Relaxed structures from a DFT study of the (221)[1-10] symmetric tilt grain boundary in rutile TiO2

They can include metastable forms and reference structures, such as a clean host or a free molecule. Learned potentials proposed many of the starting structures, and made any amorphous part.

One form of the boundary (80 O and 40 Ti atoms), relaxed in r2SCAN:
120
Lattice="6.5002 0 0 3.2501 6.7413 0 -3.019 -1.7008 29.4373" pbc="T T T"
Ti 0 0 0
O 6.505 3.538 0.296
Ti 6.518 5.472 0.623
O 4.52 5.443 0.743
O 8.483 5.45 0.742
O 3.24 0.611 1.105
Ti 3.268 4.168 1.464
O 6.513 0.975 1.691
Ti 6.504 2.813 2.057
O 1.98 2.864 2.169
O 4.52 2.868 2.154
O 6.519 4.748 2.565
Ti 3.236 1.683 3.041
O 3.23 5.088 3.209
Ti -0.064 0.231 3.593
O 2.004 0.293 3.628
O 4.5 0.291 3.557
O 6.472 2.19 3.941
Ti 6.468 5.663 4.145
O 3.288 2.594 4.675
O 5.219 4.502 5.04
Ti 3.384 4.597 5.122
O 7.758 4.441 5.202
O -0.034 -0.305 5.299
Ti 6.559 2.88 5.673
O 3.456 -0.201 6.103
Ti 3.194 1.559 6.421
O 1.412 1.913 6.363
O 5.041 2.234 6.561
O 2.978 4.669 7.118
Ti 7.619 5.188 7.12
O 6.49 3.886 7.501
O 3.561 1.525 8.244
Ti 5.279 2.527 8.521
O -0.065 1.18 8.714
O 8.005 5.86 8.828
O 5.228 6.085 8.754
Ti 3.499 5.481 8.931
O 3.842 3.818 9.486
Ti 3.308 0.176 9.676
O 6.462 3.349 10.068
O 4.681 1.546 10.459
O 2.13 1.551 10.492
Ti 0.261 1.361 10.627
O 0.153 -0.492 10.78
Ti 3.465 2.784 11.226
O 6.61 6.005 11.388
Ti 6.632 4.053 11.709
O 2.113 4.104 11.793
O 4.659 4.099 11.991
O 0.156 2.209 12.321
Ti 3.345 5.356 12.601
O 3.38 1.857 12.899
O 5.35 -0.044 13.242
O 1.393 -0.056 13.265
Ti 3.356 -0.11 13.273
O 6.652 4.805 13.702
Ti 0.109 1.2 14.07
O 3.331 4.441 14.34
O 1.387 2.507 14.73
Ti 3.366 2.52 14.719
O 5.344 2.534 14.707
O 3.4 0.6 15.098
Ti 6.622 3.84 15.367
O 0.079 0.235 15.735
O 1.381 5.084 16.195
O 5.338 5.096 16.173
Ti 3.375 5.151 16.164
O 3.351 3.184 16.538
Ti 3.386 -0.316 16.836
O 6.575 2.831 17.116
O 2.072 0.942 17.446
O 4.618 0.936 17.644
Ti 0.1 0.988 17.729
O 0.121 -0.964 18.049
Ti 3.266 2.256 18.212
O 6.578 5.532 18.657
Ti 6.47 3.68 18.81
O 4.602 3.49 18.946
O 2.05 3.494 18.978
O 0.269 1.692 19.369
Ti 3.423 4.865 19.762
O 2.89 1.222 19.951
Ti 3.232 -0.44 20.506
O -1.274 -0.82 20.609
O 1.503 -1.045 20.683
O 6.796 3.861 20.724
Ti 1.453 2.514 20.916
O 3.17 3.515 21.194
O 0.242 1.154 21.936
Ti -0.887 -0.148 22.317
O 3.753 0.372 22.319
O 1.691 2.807 22.876
Ti 3.537 3.482 23.016
O 5.319 3.127 23.074
O 3.276 5.241 23.334
Ti 0.172 2.16 23.764
O 6.765 5.345 24.138
O -1.026 0.599 24.235
Ti 3.347 0.444 24.316
O 1.512 0.539 24.397
O 3.443 2.446 24.762
Ti 0.263 -0.623 25.293
O 0.259 2.85 25.496
O 4.728 4.747 25.81
Ti 6.795 4.81 25.845
O 2.231 4.749 25.88
O 3.501 -0.048 26.228
Ti 3.495 3.357 26.397
O 0.212 0.293 26.872
O 2.211 2.172 27.284
O 4.751 2.177 27.268
Ti 0.227 2.227 27.38
O 0.218 4.066 27.746
Ti 3.464 0.872 27.973
O 3.492 4.43 28.332
O -1.752 -0.41 28.695
O 2.211 -0.403 28.694
Ti 0.213 -0.431 28.815
O 0.227 1.502 29.142

One form of the boundary (88 O and 44 Ti atoms), relaxed in r2SCAN:
132
Lattice="6.5002 0 0 3.2501 6.7413 0 0.7468 0.851 32.7925" pbc="T T T"
Ti 4.875 3.371 0
O 1.631 0.177 0.302
O 3.604 2.08 0.72
O 6.142 2.079 0.723
Ti 1.622 2.147 0.815
O 8.13 3.997 1.118
Ti 4.87 0.752 1.408
O 4.874 4.317 1.735
O 6.854 6.237 2.14
O 9.397 6.238 2.13
Ti 4.878 6.298 2.077
O 1.614 1.387 2.543
Ti 8.136 4.929 2.88
O 4.864 1.746 3.193
Ti 4.877 3.581 3.471
O 2.901 3.671 3.594
O 6.851 3.676 3.583
O 4.879 5.549 3.929
Ti 1.614 2.444 4.522
O 8.154 5.983 4.583
O 2.865 1.121 5.05
Ti 4.871 1.058 5.062
O 6.853 1.111 5.123
O 4.91 3.018 5.444
Ti 4.87 6.386 5.512
O 8.139 3.421 6.062
Ti 8.17 5.223 6.454
O 3.649 5.341 6.451
O 6.126 5.384 6.505
O 4.678 0.524 6.861
Ti 4.952 3.856 7.097
O 6.319 3.174 8.04
O 3.607 2.902 8.067
O 8.337 4.999 8.218
Ti 3.834 1.006 8.505
Ti 1.585 3.075 8.612
O 1.914 1.267 8.801
O 5.288 0.956 9.556
O 6.603 6.199 9.634
O 3.824 5.758 9.957
Ti 8.507 5.635 10.133
O 8.239 3.74 10.325
Ti 5.108 6.815 10.646
O 5.276 3.416 11.059
O 3.245 1.606 11.288
O 7.201 1.476 11.393
Ti 5.23 1.646 11.408
O 8.369 6.346 11.826
Ti 2.003 2.677 12.179
O 5.278 6.006 12.367
Ti 5.225 4.116 12.739
O 3.231 4.112 12.759
O 7.206 4.071 12.865
O 5.2 2.185 13.252
Ti 8.438 5.34 13.522
O 2.015 1.825 13.846
O 9.761 6.677 14.224
Ti 5.244 6.617 14.33
O 7.213 6.657 14.291
O 5.21 4.772 14.661
Ti 5.281 1.222 14.912
O 8.515 4.41 15.285
Ti 2.026 2.5 15.718
O 3.972 2.497 15.703
O 6.518 2.514 15.663
O 1.971 0.597 16.077
Ti 5.248 3.796 16.396
O 8.526 6.995 16.715
O 3.979 5.078 17.13
O 6.525 5.095 17.09
Ti 8.471 5.092 17.074
O 1.982 3.183 17.507
Ti 5.216 6.37 17.88
O 5.287 2.821 18.131
O 3.284 0.936 18.501
Ti 5.253 0.975 18.462
O 0.736 0.915 18.569
O 8.482 5.767 18.947
Ti 2.059 2.252 19.271
O 5.297 5.407 19.541
O 3.291 3.522 19.927
O 7.266 3.48 20.033
Ti 5.272 3.476 20.054
O 5.219 1.586 20.425
Ti 8.494 4.915 20.613
O 2.128 1.246 20.967
Ti 5.267 5.947 21.384
O 3.296 6.117 21.4
O 7.252 5.986 21.504
O 5.221 4.176 21.733
Ti 5.389 0.777 22.146
O 2.258 3.852 22.467
Ti 1.99 1.957 22.659
O 6.673 1.835 22.836
O 3.894 1.394 23.158
O 5.209 6.636 23.236
O 8.583 6.325 23.991
Ti 8.912 4.517 24.181
Ti 6.663 6.586 24.288
O 2.16 2.594 24.574
O 6.89 4.69 24.725
O 4.178 4.418 24.752
Ti 5.545 3.737 25.695
O 5.819 7.068 25.932
O 4.371 2.208 26.287
O 6.848 2.251 26.342
Ti 2.327 2.369 26.338
O 2.358 4.172 26.731
Ti 5.627 1.206 27.281
O 5.587 4.575 27.349
O 3.644 6.481 27.67
Ti 5.626 6.534 27.731
O 7.632 6.471 27.742
O 2.343 1.609 28.209
Ti 8.883 5.149 28.271
O 5.618 2.043 28.863
O 3.646 3.916 29.21
O 7.596 3.921 29.199
Ti 5.62 4.012 29.322
O 5.633 5.846 29.599
Ti 2.361 2.664 29.913
O 8.883 6.205 30.249
Ti 5.619 1.295 30.716
O 1.1 1.354 30.663
O 3.643 1.355 30.652
O 5.623 3.276 31.057
Ti 5.627 6.84 31.385
O 2.367 3.595 31.674
Ti 8.875 5.446 31.978
O 4.355 5.513 32.07
O 6.893 5.513 32.072
O 8.866 7.415 32.49

One form of the boundary (84 O and 42 Ti atoms), relaxed in r2SCAN:
126
Lattice="6.5002 0 0 3.2501 6.7413 0 0 1.8043 31.9067" pbc="T T T"
Ti 1.625 3.371 0
O 3.599 3.371 0
O 6.151 3.371 0
O 8.125 5.262 0.409
Ti 4.875 2.104 0.77
O 4.875 5.63 1.017
O 3.607 0.785 1.432
O 6.143 0.785 1.432
Ti 1.625 0.806 1.541
O 1.625 2.711 1.853
Ti 8.125 6.194 2.071
O 4.875 3.041 2.427
Ti 4.875 4.995 2.756
O 2.893 4.938 2.892
O 6.857 4.938 2.892
O 4.875 6.827 3.233
Ti 8.125 3.645 3.579
O 4.875 0.439 3.874
Ti 4.875 2.269 4.249
O 2.883 2.389 4.335
O 6.867 2.389 4.335
O 4.875 4.252 4.669
Ti 1.625 1.303 5.372
O 8.125 4.612 5.473
O 3.638 6.604 5.8
O 6.112 6.604 5.8
Ti 8.125 6.712 5.778
O 4.875 1.733 6.024
Ti 4.875 5.181 6.16
O 1.625 2.288 6.896
Ti 8.125 4.104 7.214
O 3.634 4.443 7.515
O 6.116 4.443 7.515
O 8.125 6.071 7.563
Ti 4.875 4.885 8.959
O 4.875 1.44 9.169
Ti 8.125 6.368 9.368
O 3.647 6.3 9.467
O 6.104 6.3 9.467
O 8.125 4.345 9.613
Ti 1.625 0.648 10.486
O 4.875 3.934 10.484
O 2.869 2.077 10.839
O 6.881 2.077 10.839
Ti 4.875 1.949 10.887
Ti 1.625 3.51 11.201
O 8.125 6.879 11.345
O 4.875 6.493 12.018
O 2.895 4.601 12.261
O 6.855 4.601 12.261
Ti 4.875 4.499 12.491
O 4.875 2.69 12.797
Ti 8.125 5.827 13.071
O 1.625 2.287 13.447
O 6.857 7.139 13.802
O 9.393 7.139 13.802
Ti 4.875 7.232 13.882
O 4.875 5.208 14.202
Ti 4.875 1.666 14.532
O 8.125 4.888 14.8
Ti 1.625 3.038 15.142
O 3.606 2.98 15.252
O 6.145 2.98 15.252
O 1.625 1.075 15.665
Ti 4.875 4.273 15.953
O 8.125 7.471 16.242
O 3.606 5.566 16.655
O 6.145 5.566 16.655
Ti 8.125 5.507 16.765
O 1.625 3.658 17.106
Ti 4.875 6.88 17.374
O 4.875 3.338 17.705
Ti 4.875 1.314 18.025
O 0.357 1.407 18.105
O 2.893 1.407 18.105
O 8.125 6.259 18.46
Ti 1.625 2.718 18.835
O 4.875 5.856 19.109
Ti 4.875 4.047 19.416
O 2.895 3.944 19.646
O 6.855 3.944 19.646
O 4.875 2.052 19.888
O 1.625 1.667 20.562
Ti 8.125 5.035 20.706
Ti 4.875 6.596 21.02
O 2.869 6.468 21.067
O 6.881 6.468 21.067
O 4.875 4.612 21.422
Ti 8.125 7.897 21.421
O 1.625 4.2 22.294
O 3.647 2.245 22.439
O 6.104 2.245 22.439
Ti 1.625 2.177 22.539
O 4.875 7.106 22.737
Ti 4.875 3.661 22.947
O 1.625 2.475 24.344
O 3.634 4.102 24.391
O 6.116 4.102 24.391
Ti 1.625 4.441 24.693
O 8.125 6.258 25.01
Ti 4.875 3.365 25.747
O 4.875 6.813 25.883
Ti 1.625 1.833 26.129
O 3.638 1.941 26.107
O 6.112 1.941 26.107
O 1.625 3.933 26.434
Ti 8.125 7.243 26.534
O 4.875 4.294 27.238
O 2.883 6.156 27.572
O 6.867 6.156 27.572
Ti 4.875 6.277 27.658
O 4.875 8.106 28.033
Ti 1.625 4.9 28.327
O 4.875 1.719 28.674
O 2.893 3.607 29.015
O 6.857 3.607 29.015
Ti 4.875 3.551 29.15
O 4.875 5.505 29.48
Ti 1.625 2.352 29.836
O 8.125 5.835 30.053
Ti 8.125 7.74 30.366
O 3.607 7.761 30.475
O 6.143 7.761 30.475
O 4.875 2.916 30.889
Ti 4.875 6.441 31.136
O 1.625 3.283 31.498

One form of the boundary (88 O and 44 Ti atoms), relaxed in r2SCAN:
132
Lattice="6.5002 0 0 3.2501 6.7413 0 -3.2125 1.6618 32.6285" pbc="T T T"
O 2.899 3.371 -0.001
Ti 4.875 3.371 0
O 6.851 3.37 0.001
O 4.875 5.269 0.389
Ti 1.649 2.109 0.778
O 8.123 5.633 1.04
O 0.357 0.788 1.422
O 2.896 0.786 1.421
Ti 4.903 0.818 1.534
O 4.872 2.704 1.842
Ti 4.886 6.19 2.057
O 1.627 3.048 2.436
Ti 8.09 4.975 2.764
O 3.602 4.939 2.856
O 6.145 4.936 2.862
O 8.125 6.848 3.277
Ti 4.811 3.657 3.597
O 1.628 0.449 3.832
Ti 1.585 2.301 4.302
O 3.614 2.363 4.32
O 6.135 2.372 4.321
O 1.639 4.249 4.708
Ti 4.888 1.136 5.191
O 4.872 4.626 5.314
Ti 4.939 6.629 5.652
O 2.88 6.549 5.768
O 6.888 6.547 5.799
O 1.619 1.665 6.023
Ti 1.705 5.103 6.28
O 4.911 2.105 6.878
Ti 5.076 4.001 7.087
O 2.832 4.11 7.422
O 6.889 4.267 7.391
O 4.808 6.005 7.497
Ti 4.762 1.65 8.921
O 2.894 1.689 8.892
O 0.439 2.056 8.868
Ti 1.847 3.336 8.88
O 4.844 3.592 8.883
O 2.323 6.726 8.915
Ti 4.203 7.024 8.871
O 2.857 4.12 10.345
O 6.911 4.28 10.348
O 4.829 6.026 10.251
Ti 5.086 3.993 10.665
O 4.931 2.124 10.889
Ti 1.726 5.13 11.439
O 1.637 1.707 11.719
O 6.908 6.581 11.948
O 2.904 6.575 11.99
Ti 4.976 6.669 12.066
O 4.893 4.662 12.44
Ti 4.929 1.102 12.671
O 1.654 4.292 13.032
Ti 1.62 2.338 13.441
O -0.346 2.412 13.437
O 3.629 2.403 13.439
O 4.901 7.229 13.906
Ti 4.831 3.705 14.115
O 1.64 6.896 14.467
Ti 1.573 5.013 14.949
O 3.616 4.98 14.882
O 6.165 4.979 14.877
O 1.642 3.101 15.302
Ti 4.852 6.242 15.662
O 4.897 2.733 15.918
Ti -1.606 0.831 16.314
O 0.372 0.831 16.313
O 2.916 0.831 16.315
O 1.641 5.67 16.71
Ti 1.685 2.161 16.967
O 4.895 5.302 17.327
O 2.921 3.423 17.746
Ti 4.965 3.39 17.68
O 0.373 3.424 17.751
O 4.897 1.507 18.162
Ti 1.707 4.698 18.514
O 1.637 1.174 18.723
O 2.909 6 19.19
O 6.884 5.991 19.192
Ti 4.918 6.065 19.187
O 4.884 4.111 19.597
Ti 1.609 7.301 19.957
O 1.645 3.741 20.189
Ti 1.562 1.734 20.563
O 3.634 1.828 20.638
O -0.37 1.822 20.681
O 4.901 6.696 20.909
Ti 4.811 3.273 21.19
O 1.606 6.279 21.74
Ti 1.452 4.41 21.963
O -0.374 4.123 22.28
O 3.681 4.283 22.284
O 1.708 2.377 22.377
O 4.215 1.678 23.714
O 1.694 4.811 23.746
Ti 4.69 5.067 23.749
O 3.643 6.714 23.737
Ti 1.776 6.753 23.708
Ti 2.334 1.379 23.757
O 6.098 6.347 23.76
O 1.73 2.398 25.131
O -0.352 4.136 25.238
O 3.706 4.293 25.206
Ti 1.461 4.402 25.541
O 1.627 6.298 25.75
Ti 4.833 3.3 26.348
O 4.918 6.738 26.605
O -0.351 1.856 26.829
O 3.657 1.854 26.86
Ti 1.599 1.774 26.976
O 1.666 3.777 27.315
Ti 1.65 7.267 27.437
O 4.898 4.154 27.92
O 0.403 6.031 28.307
O 2.924 6.04 28.308
Ti 4.953 6.102 28.326
O 4.909 7.954 28.797
Ti 1.727 4.746 29.031
O -1.588 1.555 29.352
O 0.393 3.467 29.766
O 2.936 3.464 29.772
Ti -1.552 3.428 29.864
O 4.911 5.355 30.192
Ti 1.652 2.213 30.572
O 1.665 5.699 30.786
Ti 1.635 7.585 31.094
O 3.642 7.617 31.208
O 6.181 7.615 31.207
O -1.585 2.77 31.589
Ti 4.888 6.294 31.851
O 1.663 3.134 32.239
